Relaxed crystal structures

ScAlO3 (Pnma), relaxed in SCAN:
{"group": "Pbnm", "cell": {"a": 4.919, "b": 5.215, "c": 7.191}, "sites": [["Sc", "4c", 0.9787, 0.0696, 0.25], ["Al", "4b", 0, 0.5, 0], ["O", "4c", 0.1202, 0.4551, 0.25], ["O", "8d", 0.6907, 0.3057, 0.0611]]}

Y3ScAl4O12 (Pm), relaxed in r2SCAN:
{"group": "Pm", "cell": {"a": 5.313, "b": 7.341, "c": 5.118, "beta": 90.31}, "sites": [["Sc", "1a", 0.0662, 0, 0.9845], ["Y", "1a", 0.5573, 0, 0.5132], ["Y", "1b", 0.9467, 0.5, 0.014], ["Y", "1b", 0.4425, 0.5, 0.485], ["Al", "2c", 0.4994, 0.2469, 0.0025], ["Al", "2c", 0.0013, 0.2464, 0.4981], ["O", "1a", 0.4578, 0, 0.0863], ["O", "1a", 0.9781, 0, 0.3853], ["O", "1b", 0.5265, 0.5, 0.9134], ["O", "1b", 0.0186, 0.5, 0.5858], ["O", "2c", 0.2926, 0.2014, 0.7066], ["O", "2c", 0.8053, 0.1928, 0.8043], ["O", "2c", 0.702, 0.293, 0.3007], ["O", "2c", 0.2062, 0.2966, 0.2051]]}

ScAl7O12 (R3), relaxed in r2SCAN:
{"group": "R3", "cell": {"a": 4.835, "c": 26.289}, "sites": [["Sc", "3a", 0, 0, 0.0696], ["Al", "3a", 0, 0, 0.1766], ["Al", "3a", 0, 0, 0.3237], ["Al", "3a", 0, 0, 0.4282], ["Al", "3a", 0, 0, 0.5732], ["Al", "3a", 0, 0, 0.6736], ["Al", "3a", 0, 0, 0.8254], ["Al", "3a", 0, 0, 0.9255], ["O", "9b", 0.6839, -0.0039, 0.1279], ["O", "9b", 0.2729, -0.0364, 0.374], ["O", "9b", 0.6906, -0.004, 0.6247], ["O", "9b", 0.305, -0.0022, 0.876]]}

Sc7Al9O24 (Cm), relaxed in r2SCAN:
{"group": "Cm", "cell": {"a": 10.368, "b": 14.412, "c": 4.925, "beta": 90.93}, "sites": [["Al", "2a", 0.0348, 0, 0.9783], ["Sc", "2a", 0.5538, 0, 0.9499], ["Sc", "2a", 0.2991, 0, 0.4814], ["Sc", "2a", 0.8035, 0, 0.4951], ["Sc", "4b", 0.4838, 0.2459, -0.0097], ["Sc", "4b", 0.233, 0.248, 0.446], ["Al", "4b", 0.2615, 0.1253, -0.039], ["Al", "4b", 0.7702, 0.1244, -0.0243], ["Al", "4b", 0.0203, 0.1256, 0.4705], ["Al", "4b", 0.5175, 0.1239, 0.4705], ["O", "2a", 0.218, 0, 0.0671], ["O", "2a", 0.7489, 0, 0.094], ["O", "2a", 0.493, 0, 0.3477], ["O", "2a", 0.9954, 0, 0.3334], ["O", "4b", 0.2913, 0.2528, 0.8497], ["O", "4b", 0.039, 0.2518, 0.5905], ["O", "4b", 0.177, 0.1006, 0.636], ["O", "4b", 0.6726, 0.0928, 0.6654], ["O", "4b", 0.4193, 0.0933, 0.7787], ["O", "4b", 0.933, 0.0889, 0.7947], ["O", "4b", 0.3642, 0.1532, 0.2702], ["O", "4b", 0.8654, 0.1551, 0.2891], ["O", "4b", 0.1146, 0.1613, 0.1574], ["O", "4b", 0.616, 0.1527, 0.1635]]}
